Relaxed structures from a DFT study of randomly placed interstitial N atoms in MoSi2 (I4/mmm); 3.2 per 100 lattice sites

They can include metastable forms, forms that only their symmetry keeps from distorting, and reference structures, such as a clean host or a free molecule. Many lattices were held, and may come from another functional. Learned potentials proposed many of the starting structures, and made any amorphous part.

A periodic cell (63 Mo, 6 N and 126 Si atoms), relaxed in PBEsol with the lattice free:
195
Lattice="-11.2431 4.7943 3.9436 6.4401 9.5909 7.9296 1.5909 7.9917 -11.8765" pbc="T T T"
Si -4.862 11.045 -9.298
Si 1.603 7.998 -9.213
Si -1.581 11.172 -9.202
Si 1.604 11.192 -9.186
Mo -3.223 9.572 -7.973
Mo 0.009 6.388 -7.9
Mo 0.033 9.592 -7.903
Mo -3.183 12.776 -7.866
Mo 3.199 12.787 -7.894
Mo 3.213 9.593 -7.844
Mo -6.367 12.771 -7.514
Si -1.596 7.965 -6.619
Si 1.618 7.993 -6.576
Si -1.6 11.157 -6.603
Si 1.598 11.203 -6.586
Si -8.043 11.13 -6.539
Si -4.77 11.102 -6.513
Si -8.002 14.422 -6.528
Si -4.807 14.442 -6.509
Si -3.225 6.36 -5.3
Si 0.02 6.404 -5.276
Si -3.177 9.521 -5.29
Si -6.43 9.603 -5.269
Si 0.03 9.56 -5.272
Si -3.119 12.782 -5.265
Si -0.052 12.791 -5.283
Si 3.177 9.607 -5.21
Si 3.19 12.812 -5.236
Si -6.432 15.981 -5.217
Si -6.395 12.746 -5.11
Mo -1.433 4.796 -4.062
Mo -1.609 14.581 -4.063
Mo -1.572 10.976 -4.037
Mo -8.21 11.168 -4.027
Mo -4.577 11.163 -4.003
Mo -4.854 17.576 -3.964
Mo -1.604 7.934 -3.925
Mo -4.827 7.983 -3.932
Mo 1.593 8.008 -3.913
Mo 1.588 11.209 -3.929
Mo 4.8 11.2 -3.936
Mo -4.794 14.382 -3.877
Mo 1.586 14.413 -3.933
Mo 4.802 14.417 -3.947
N -3.242 4.784 -3.082
N -1.587 12.789 -3.061
N 3.227 17.578 -3.138
N -6.397 11.182 -3.027
Si -0.031 3.21 -2.681
Si -9.651 9.577 -2.655
Si 6.465 15.982 -2.655
Si 0.009 6.39 -2.628
Si -3.198 6.477 -2.576
Si -6.425 9.48 -2.569
Si -3.188 9.541 -2.62
Si 0.015 9.576 -2.623
Si 3.205 9.603 -2.635
Si 0.102 12.796 -2.563
Si 3.198 12.813 -2.648
Si 3.206 15.905 -2.576
Si -6.436 15.988 -2.631
Si -3.227 16 -2.632
Si -0.017 16.002 -2.645
Si -3.278 12.789 -2.533
Si -6.425 12.884 -2.52
Si -1.667 20.623 -1.409
Si -4.937 4.773 -1.268
Si 1.618 4.795 -1.287
Si -8.077 7.986 -1.308
Si -4.816 7.974 -1.279
Si -1.551 7.979 -1.272
Si 1.617 7.985 -1.278
Si 1.614 11.175 -1.275
Si 4.805 11.208 -1.296
Si -4.795 14.425 -1.254
Si 1.568 14.427 -1.269
Si 4.848 14.399 -1.287
Si -4.841 17.59 -1.296
Si -1.631 17.594 -1.303
Si -1.48 4.791 -1.218
Si -4.706 11.147 -1.203
Si -1.59 11.079 -1.209
Si -8.139 11.188 -1.218
Si -1.618 14.498 -1.215
Si 1.498 17.593 -1.237
Si 4.946 17.579 -1.233
Mo -3.195 3.166 -0.032
Mo 0.05 3.171 0.027
Mo -6.462 6.401 0.008
Mo -3.193 6.375 -0.021
Mo 0.037 6.388 0.039
Mo -3.198 9.538 0.044
Mo -9.638 9.576 0.026
Mo -6.424 9.578 -0.005
Mo 0.025 9.567 0.042
Mo 3.213 9.592 0.01
Mo -6.424 12.781 0.004
Mo -3.192 12.798 0.028
Mo -0.02 12.785 -0.016
Mo 3.203 12.807 -0.016
Mo -3.238 16.022 0.036
Mo -0.033 16.026 0.036
Mo 3.209 16.006 -0.027
Mo -3.226 19.184 -0.021
Mo -0.023 19.206 0.002
Si -4.718 4.768 1.218
Si -1.543 1.6 1.307
Si -1.588 4.785 1.321
Si 1.629 4.791 1.332
Si -8.049 7.999 1.277
Si -4.794 7.979 1.294
Si -1.584 7.968 1.327
Si 1.626 7.987 1.327
Si -8.026 11.182 1.317
Si -4.823 11.18 1.323
Si -1.6 11.183 1.328
Si 1.609 11.204 1.307
Si 4.801 11.209 1.29
Si -4.831 14.396 1.315
Si -1.622 14.393 1.325
Si 1.575 14.403 1.311
Si 4.836 14.399 1.307
Si -4.843 17.598 1.299
Si -1.63 17.605 1.324
Si 1.615 17.58 1.321
Si -9.662 6.534 2.549
Si -6.426 6.517 2.57
Si -6.427 9.582 2.649
Si -0.029 12.776 2.627
Si 3.2 12.837 2.614
Si 6.429 12.793 2.608
Si -0.033 16.014 2.643
Si -3.234 19.166 2.644
Si -3.217 6.394 2.657
Si 0.008 6.392 2.673
Si 3.207 6.392 2.667
Si -3.212 9.577 2.659
Si 0.001 9.586 2.659
Si 3.207 9.608 2.652
Si -6.431 12.789 2.655
Si -3.223 12.787 2.657
Si -3.227 15.993 2.658
N -9.159 4.785 2.751
N -6.575 4.791 2.926
Mo -11.1 4.797 3.919
Mo -1.599 4.797 3.95
Mo -4.849 7.983 3.937
Mo -1.61 7.99 3.932
Mo 4.809 7.977 3.932
Mo -4.834 11.178 3.944
Mo -1.624 11.189 3.932
Mo 1.614 11.218 3.949
Mo 4.809 11.227 3.941
Mo -4.845 14.388 3.942
Mo 1.405 14.394 3.853
Mo -4.814 17.577 3.938
Mo -8.023 7.964 3.952
Mo 1.613 7.997 3.954
Mo -8.03 11.17 3.952
Mo -1.641 14.392 3.96
Mo -1.599 17.606 3.975
Si -3.225 9.594 5.229
Si -0.015 9.598 5.242
Si -6.439 12.785 5.243
Si -3.242 12.782 5.227
Si -0.018 12.768 5.248
Si -3.225 15.989 5.232
Si -3.215 6.417 5.26
Si -0.006 6.408 5.263
Si 3.203 6.406 5.27
Si -6.435 9.584 5.256
Si 3.225 9.599 5.251
Si 3.222 12.68 5.338
Si -0.011 15.993 5.265
Si -1.616 8.014 6.543
Si -1.634 14.381 6.533
Si -4.822 8.028 6.601
Si 1.613 8.036 6.584
Si 4.869 7.977 6.579
Si 1.591 11.14 6.58
Si -4.847 11.165 6.579
Si -1.649 11.19 6.558
Si 4.917 11.198 6.592
Si -4.842 14.386 6.555
Mo -0.185 9.601 7.795
Mo 3.483 9.601 7.832
Mo -3.264 12.758 7.844
Mo -3.249 9.614 7.93
Mo -0.01 12.751 7.948
Mo -3.253 16.012 7.861
Si -1.737 14.368 8.991
Si -4.892 14.389 9.088
Si -4.862 11.162 9.176
Si -1.639 11.176 9.194
Si 1.672 11.264 9.277

A periodic cell (63 Mo, 6 N and 126 Si atoms), relaxed in PBEsol with the lattice free:
195
Lattice="-11.1756 4.8322 3.9538 6.3938 9.6655 7.9301 -1.605 8.0302 -11.8589" pbc="T T T"
Si -3.204 9.625 -10.549
Si -1.612 8.035 -9.195
Si -7.985 11.248 -9.206
Si -1.612 11.246 -9.204
Si -4.8 11.252 -9.205
Mo -6.409 9.637 -7.905
Mo -3.215 9.665 -7.927
Mo 0.004 9.669 -7.928
Mo -9.577 12.843 -7.894
Mo -12.758 12.86 -7.871
Si -1.612 8.151 -6.662
Si -4.796 8.053 -6.589
Si -11.144 11.274 -6.558
Si -7.973 11.26 -6.604
Si -4.791 11.292 -6.606
Si -1.614 11.271 -6.615
Si -3.23 6.378 -5.34
Si 0.104 6.419 -5.334
Si -3.227 9.665 -5.286
Si -0.016 9.667 -5.263
Si -9.588 12.868 -5.254
Si -6.413 12.89 -5.302
Si -3.195 12.899 -5.299
Si -0.015 12.899 -5.265
Si -9.58 9.666 -5.221
Si -6.294 9.674 -5.247
Si -0.028 16.094 -5.24
Si 3.229 16.077 -5.203
N -1.561 6.448 -4.76
Mo -4.804 11.471 -4.058
Mo -4.717 7.847 -4.002
Mo -1.626 11.334 -3.968
Mo 1.61 11.304 -3.979
Mo -8.009 14.465 -3.983
Mo -4.811 14.481 -3.985
Mo -1.59 4.57 -3.873
Mo -7.918 8.056 -3.926
Mo -11.17 11.271 -3.906
Mo -7.974 11.251 -3.935
Mo -1.602 14.485 -3.947
Mo 1.612 14.471 -3.942
Mo 1.593 17.684 -3.909
Mo -1.611 8.273 -3.827
N -4.799 9.669 -3.067
Si -6.406 16.001 -2.783
Si -0.048 6.276 -2.679
Si -9.561 9.607 -2.654
Si -0.025 9.816 -2.687
Si -9.579 12.9 -2.662
Si -6.415 12.884 -2.656
Si -3.206 12.902 -2.651
Si 0 12.904 -2.655
Si -9.614 16.072 -2.693
Si -3.213 16.058 -2.716
Si 0.02 3.147 -2.625
Si -6.354 6.41 -2.613
Si -3.118 6.377 -2.604
Si 3.161 12.899 -2.599
Si -0.008 16.096 -2.644
Si 3.173 16.107 -2.585
Si -6.479 9.665 -2.545
Si -3.12 9.743 -2.53
Si 1.703 8.036 -1.411
Si -8.169 17.679 -1.414
Si -4.657 17.703 -1.44
Si -1.615 4.746 -1.301
Si -4.759 4.799 -1.28
Si -11.154 7.987 -1.31
Si -7.966 7.995 -1.276
Si -1.666 8.041 -1.347
Si -7.998 11.299 -1.281
Si 1.589 11.279 -1.302
Si -1.614 11.356 -1.27
Si -8.013 14.506 -1.31
Si -4.828 14.481 -1.341
Si -1.609 14.477 -1.334
Si 1.587 14.492 -1.281
Si -1.597 17.737 -1.328
Si 1.588 17.705 -1.274
Si -4.806 20.911 -1.257
Si -4.756 7.927 -1.215
Si -4.796 11.393 -1.208
N -6.417 17.969 -1.152
N 0.032 8.069 -0.841
Mo -3.339 16.102 -0.171
Mo -3.205 3.176 0.019
Mo 0.013 3.154 0.001
Mo -9.568 6.411 0.01
Mo -6.384 6.402 0.031
Mo -3.167 6.407 0.038
Mo -9.572 9.625 -0.029
Mo 3.159 9.647 0.001
Mo -6.381 9.658 -0.008
Mo -3.195 9.685 0.003
Mo 3.191 12.839 0.007
Mo -9.609 12.875 0.002
Mo -6.419 12.932 0.017
Mo -3.187 12.942 0.049
Mo -0.005 12.938 0.013
Mo -6.401 16.121 0.039
Mo 0.012 16.098 -0.024
Mo -3.19 19.285 0.027
Mo -0.024 6.211 0.071
Mo -0.031 9.899 0.094
Mo 3.179 16.085 0.064
Mo -6.371 19.443 0.219
N -1.809 16.119 1.149
Si 1.401 8.048 1.243
Si -7.983 4.807 1.314
Si -4.781 4.806 1.313
Si -1.609 4.775 1.332
Si 1.569 4.779 1.306
Si -7.976 8.021 1.305
Si -4.771 8.045 1.314
Si -1.577 8.046 1.342
Si -8 11.225 1.281
Si -4.796 11.282 1.317
Si 1.58 11.295 1.333
Si 1.602 14.436 1.322
Si 4.799 14.351 1.273
Si -7.992 14.55 1.295
Si -4.782 14.538 1.316
Si -1.621 11.314 1.356
Si -1.532 14.355 1.429
Si -4.741 17.699 1.359
Si -1.532 17.874 1.432
Si 3.178 6.325 2.551
Si -0.012 6.41 2.644
Si -9.585 9.624 2.641
Si -6.391 9.655 2.645
Si 3.186 9.745 2.581
Si -6.404 12.886 2.639
Si -9.571 6.412 2.666
Si -6.379 6.431 2.651
Si -3.183 6.432 2.652
Si -3.182 9.659 2.653
Si -0.016 9.686 2.662
Si 3.197 12.827 2.673
Si -3.205 12.886 2.679
Si 0.05 12.853 2.727
Si -6.393 16.09 2.663
Si -3.165 16.085 2.726
Si -6.378 19.342 2.722
Si 0.12 16.039 2.762
N 3.194 8.031 3.022
Mo -4.801 4.833 3.938
Mo -1.599 4.829 3.949
Mo -7.977 8.046 3.947
Mo -4.792 8.046 3.936
Mo 4.792 11.182 3.947
Mo -8.003 11.267 3.941
Mo -4.779 11.261 3.924
Mo 1.614 4.842 3.952
Mo -1.617 8.06 3.955
Mo 1.618 11.235 3.987
Mo -1.603 11.294 3.98
Mo 1.65 14.427 4.002
Mo -4.769 14.494 3.951
Mo -1.557 14.474 3.991
Mo -4.753 17.678 3.962
Mo 1.425 8.057 4.07
Si -6.39 6.44 5.235
Si -3.195 6.449 5.228
Si -6.363 9.646 5.218
Si -3.185 9.665 5.239
Si -6.301 12.876 5.168
Si -9.572 6.437 5.258
Si -0.023 6.436 5.271
Si 3.181 6.506 5.282
Si 3.199 9.62 5.323
Si -0.028 9.68 5.296
Si 3.205 12.799 5.316
Si -3.184 12.879 5.273
Si 0.022 12.862 5.296
Si -6.357 16.081 5.258
Si -3.147 16.079 5.295
Si -1.598 8.049 6.591
Si -7.986 8.054 6.578
Si -4.794 8.059 6.561
Si 1.602 11.247 6.639
Si -4.8 11.258 6.573
Si -1.598 11.281 6.613
Si -4.781 14.472 6.612
Si -1.575 14.47 6.64
Si 4.808 11.228 6.652
Mo -6.416 9.657 7.857
Mo -3.191 9.668 7.874
Mo -0.018 9.675 7.93
Mo -3.17 12.881 7.914
Mo 0.015 12.874 7.93
Mo -6.212 12.857 8.051
Si -4.736 11.241 9.173
Si -1.581 11.307 9.201
Si 1.607 11.263 9.229
Si -4.756 14.492 9.267

A periodic cell (63 Mo, 6 N and 126 Si atoms), relaxed in PBEsol with the lattice free:
195
Lattice="-4.7898 -4.7941 11.8674 -9.5948 9.6401 0.0149 -6.3959 -9.6517 -7.9395" pbc="T T T"
Mo -15.995 -0.015 -7.872
Si -7.998 -8.015 -6.614
Si -11.186 -4.805 -6.626
Si -14.395 -1.627 -6.6
Si -9.583 -6.414 -5.281
Si -6.408 -6.436 -5.269
Si -12.793 -3.218 -5.276
Si -9.564 -3.205 -5.268
Si -16.009 -0.008 -5.257
Si -12.821 -0.041 -5.253
Mo -7.997 -11.231 -3.987
Mo -7.991 -8.015 -3.988
Mo -11.168 -4.795 -3.999
Mo -7.985 -4.822 -3.951
Mo -14.402 -1.631 -3.966
Mo -11.176 -1.618 -3.975
Mo -11.159 1.523 -3.978
Mo -14.424 1.557 -3.955
Mo -4.791 -4.835 -3.917
Mo -7.969 -1.599 -3.939
Si -12.698 -6.403 -2.764
Si -9.594 -9.615 -2.692
Si -6.41 -6.457 -2.684
Si -9.578 -6.407 -2.683
Si -16.043 -3.221 -2.695
Si -12.762 -3.203 -2.693
Si -9.566 -3.2 -2.67
Si -6.387 -3.188 -2.652
Si -16.013 -0.019 -2.659
Si -12.791 -0.026 -2.668
Si -9.57 -0.014 -2.652
Si -12.777 3.055 -2.722
Si -9.58 3.147 -2.655
Si -6.372 0.017 -2.637
Si -3.321 -3.133 -2.546
Si -11.192 -7.988 -1.377
Si -7.978 -8.003 -1.357
Si -4.909 -4.885 -1.376
Si -14.398 -4.719 -1.42
Si -17.628 -1.624 -1.366
Si -11.065 4.705 -1.372
Si -11.168 -4.805 -1.35
Si -7.981 -4.808 -1.317
Si -14.406 -1.616 -1.328
Si -11.182 -1.6 -1.327
Si -7.97 -1.586 -1.309
Si -4.802 -1.535 -1.274
Si -14.406 1.573 -1.315
Si -11.171 1.57 -1.318
Si -7.983 1.61 -1.287
Si -4.793 1.641 -1.286
Si -8 4.798 -1.271
Si -1.62 -1.475 -1.209
N -12.763 4.989 -1.017
N -14.376 -6.416 -0.918
Mo -9.594 -9.467 -0.158
Mo -12.792 -3.222 -0.072
Mo -9.553 -6.388 -0.02
Mo -6.373 -6.425 -0.02
Mo -16.009 -3.23 -0.044
Mo -9.557 -3.172 -0.035
Mo -6.368 -3.204 -0.015
Mo -16.018 -0.026 -0.024
Mo -12.787 -0.015 -0.04
Mo -9.582 0.003 -0.001
Mo -6.404 0.03 0.016
Mo -3.22 0.078 0.034
Mo -12.788 3.084 0.033
Mo -9.596 3.194 0.016
Mo -6.393 3.232 0.018
Mo -9.616 6.423 0.005
Mo -6.415 6.427 0.033
Mo -12.602 -6.403 0.113
Mo -3.21 -2.96 0.134
N -9.641 -11.272 0.811
Si -11.187 -8.122 1.244
Si -11.148 -4.687 1.231
Si -7.979 -8.062 1.266
Si -14.388 -8.001 1.307
Si -17.618 -4.81 1.313
Si -14.403 -4.814 1.298
Si -7.963 -4.771 1.272
Si -4.763 -4.794 1.321
Si -17.544 -1.623 1.34
Si -14.378 -1.623 1.269
Si -11.173 -1.593 1.276
Si -7.985 -1.584 1.299
Si -14.4 1.579 1.297
Si -11.197 1.587 1.305
Si -7.999 1.615 1.311
Si -4.801 1.646 1.316
Si -11.245 4.847 1.329
Si -8.019 4.829 1.315
Si -11.312 -11.228 1.365
Si -1.588 -1.566 1.366
Si -4.83 -1.543 1.352
Si -12.822 -6.396 2.577
Si -9.449 -6.405 2.557
Si -6.384 -6.425 2.64
Si -15.973 -3.212 2.618
Si -12.745 -3.222 2.598
Si -9.568 -3.186 2.637
Si -15.988 -0.02 2.613
Si -12.772 -0.002 2.604
Si -9.591 0.007 2.645
Si -12.816 3.196 2.63
Si -9.609 3.221 2.64
Si -6.406 3.24 2.641
Si -12.795 -9.582 2.654
Si -9.588 -9.515 2.665
Si -15.999 -6.406 2.651
Si -19.216 -3.323 2.686
Si -6.386 -3.193 2.651
Si -3.216 -3.167 2.654
Si -6.394 0.035 2.655
Si -3.199 0.04 2.663
Si -9.616 6.432 2.666
N -11.128 -6.388 3.087
Mo -17.785 -1.62 3.797
Mo -14.19 -1.627 3.824
Mo -14.388 -11.194 3.939
Mo -11.221 -11.244 3.938
Mo -7.985 -8.016 3.946
Mo -8.001 -4.796 3.933
Mo -4.815 -4.825 3.93
Mo -11.158 -1.577 3.945
Mo -11.217 1.591 3.933
Mo -4.794 1.64 3.928
Mo -11.22 4.818 3.926
Mo -14.356 -7.989 3.952
Mo -17.579 -4.809 3.991
Mo -14.354 -4.805 3.961
Mo -7.98 -1.578 3.957
Mo -4.813 -1.572 3.95
Mo -14.413 1.568 3.951
Mo -8.006 1.628 3.97
Mo -8.005 4.827 3.967
Mo -11.179 -8.173 4.083
Mo -11.151 -4.607 4.08
N -15.999 -1.671 4.778
Si -6.381 -3.187 5.242
Si -3.218 -3.218 5.236
Si -9.619 0.011 5.247
Si -6.367 0.019 5.241
Si -12.824 3.198 5.241
Si -9.716 3.215 5.18
Si -12.793 -9.632 5.286
Si -9.577 -9.647 5.283
Si -15.965 -6.415 5.253
Si -12.733 -6.391 5.301
Si -9.59 -6.403 5.302
Si -6.403 -6.414 5.253
Si -15.965 -3.343 5.337
Si -19.2 -3.205 5.276
Si -12.769 -3.184 5.293
Si -9.552 -3.147 5.295
Si -15.989 0.02 5.306
Si -12.789 0.008 5.251
Si -4.823 -4.835 6.544
Si -8.003 1.538 6.52
Si -11.158 -8.023 6.626
Si -7.965 -8.031 6.606
Si -14.323 -4.823 6.619
Si -11.151 -4.768 6.622
Si -7.986 -4.775 6.599
Si -17.711 -1.626 6.631
Si -14.244 -1.626 6.643
Si -11.17 -1.577 6.627
Si -7.975 -1.576 6.613
Si -4.772 -1.59 6.562
Si -14.415 1.598 6.594
Si -11.217 1.612 6.61
Si -11.198 4.803 6.563
Mo -15.981 -0.24 7.76
Mo -12.81 6.235 7.786
Mo -9.572 -6.376 7.935
Mo -6.414 -6.272 7.863
Mo -12.743 -3.194 7.949
Mo -9.561 -3.151 7.936
Mo -6.372 -3.167 7.928
Mo -6.399 0.029 7.894
Mo -9.584 0.054 7.913
Mo -12.84 3.197 7.931
Mo -12.79 0.026 7.957
Mo -9.782 3.228 8.023
N -16.019 1.466 8.907
Si -8.003 -4.763 9.235
Si -4.803 -4.794 9.23
Si -11.173 -1.569 9.235
Si -7.984 -1.556 9.223
Si -11.218 1.621 9.266
Si -14.293 1.679 9.314
Si -6.404 -3.196 10.596
Si -9.581 0.053 10.589
Si -12.798 3.261 10.617
